Relaxed structures: P21/m Bi2In4S9(001) on P-43m Cu3VSe4(110)

2 cells of Bi2In4S9(001) on 2 of Cu3VSe4(110), with [010] along [1-10]; the film is strained by −0.1% and −0.3% in the plane and +0.2% along its normal. The learned potential PET-MAD placed the film on the substrate, for up to three pairs of terminations. DFT then relaxed up to 6 Å on each side of the interface, with the rest of the substrate held and the rest of the film rigid, and the same atoms of each slab alone.

The strained slab of P21/m Bi2In4S9(001) alone (16 Bi, 32 In and 72 S atoms), relaxed in r2SCAN+rVV10:
120
Lattice="0 7.8438 0 -11.0929 0 0 0 0 50.4" pbc="T T F"
Bi -5.232 0.765 7.01
Bi -5.233 4.687 7.011
S -3.572 2.726 7.339
S -3.572 6.648 7.34
S -6.008 0.766 9.361
S -6.011 4.687 9.361
S -2.66 0.766 10.306
In -4.367 2.727 10.303
S -2.658 4.688 10.306
In -4.367 6.647 10.303
S -5.601 2.729 12.435
S -5.601 6.651 12.434
In -1.631 0.768 12.515
In -1.63 4.69 12.515
S -0.265 2.729 13.123
S -0.265 6.652 13.123
S -8.201 0.744 14.052
In -5.623 0.77 14.081
S -8.201 4.666 14.052
In -5.623 4.692 14.081
S -3.071 0.766 14.562
S -3.071 4.688 14.562
In -1.534 2.731 15.525
In -1.534 6.653 15.525
Bi -8.48 2.682 15.834
Bi -8.48 6.604 15.834
S -5.845 2.739 16.016
S -5.845 6.66 16.016
S -11.078 0.788 16.348
S -11.078 4.71 16.348
S -2.675 2.709 17.819
S -2.675 6.631 17.819
S -7.906 0.755 18.146
S -7.906 4.677 18.146
Bi -5.266 0.801 18.335
Bi -5.266 4.723 18.335
In -1.126 0.762 18.639
In -1.126 4.684 18.639
S -10.764 2.739 19.668
S -10.764 6.66 19.668
In -8.22 2.713 20.052
S -5.588 2.741 20.135
In -8.22 6.635 20.052
S -5.588 6.663 20.135
S -2.432 0.763 20.987
S -2.432 4.685 20.987
S -8.204 0.752 21.664
S -8.204 4.674 21.664
In -1.147 2.722 21.786
In -1.147 6.644 21.786
Bi -5.23 0.79 23.545
Bi -5.23 4.712 23.545
In -9.321 0.78 23.919
S -10.968 2.736 23.877
S -3.395 2.744 23.884
In -9.321 4.702 23.919
S -10.968 6.658 23.877
S -3.395 6.666 23.884
S -7.323 2.719 24.27
S -7.323 6.641 24.27
S -5.217 0.768 26.139
S -5.217 4.69 26.139
S -9.143 0.747 26.516
S -1.572 0.759 26.521
In -3.222 2.718 26.482
S -9.143 4.669 26.516
S -1.572 4.681 26.521
In -3.222 6.64 26.482
Bi -7.308 2.709 26.863
Bi -7.308 6.631 26.863
In -0.308 0.772 28.617
In -0.308 4.694 28.617
S -4.341 2.74 28.736
S -4.341 6.662 28.736
S -10.111 2.73 29.41
S -10.111 6.652 29.41
S -6.954 0.748 30.269
In -4.324 0.779 30.348
S -6.954 4.669 30.269
In -4.324 4.701 30.348
S -1.779 0.751 30.736
S -1.779 4.673 30.736
In -0.322 2.731 31.763
In -0.322 6.653 31.763
Bi -7.268 2.682 32.072
Bi -7.268 6.604 32.072
S -4.633 2.739 32.254
S -4.633 6.66 32.254
S -9.866 0.788 32.586
S -9.866 4.71 32.586
S -1.463 2.709 34.056
S -1.463 6.631 34.056
S -6.694 0.755 34.384
S -6.694 4.677 34.384
Bi -4.054 0.801 34.573
Bi -4.054 4.723 34.573
In -11.007 0.762 34.876
In -11.007 4.684 34.876
S -9.552 2.739 35.906
S -9.552 6.66 35.906
In -6.969 2.723 36.332
S -4.377 2.745 36.346
In -6.969 6.644 36.332
S -4.377 6.667 36.346
S -1.269 0.767 37.266
S -1.269 4.689 37.266
In -11.028 2.728 37.933
In -11.028 6.65 37.933
S -6.992 0.765 37.961
S -6.992 4.687 37.961
In -8.219 0.768 40.12
S -9.931 2.728 40.098
In -8.219 4.69 40.12
S -9.931 6.649 40.098
S -6.57 2.729 41.03
S -6.57 6.651 41.03
S -9.001 0.769 43.019
S -9.001 4.691 43.019
Bi -7.354 2.729 43.392
Bi -7.354 6.651 43.392
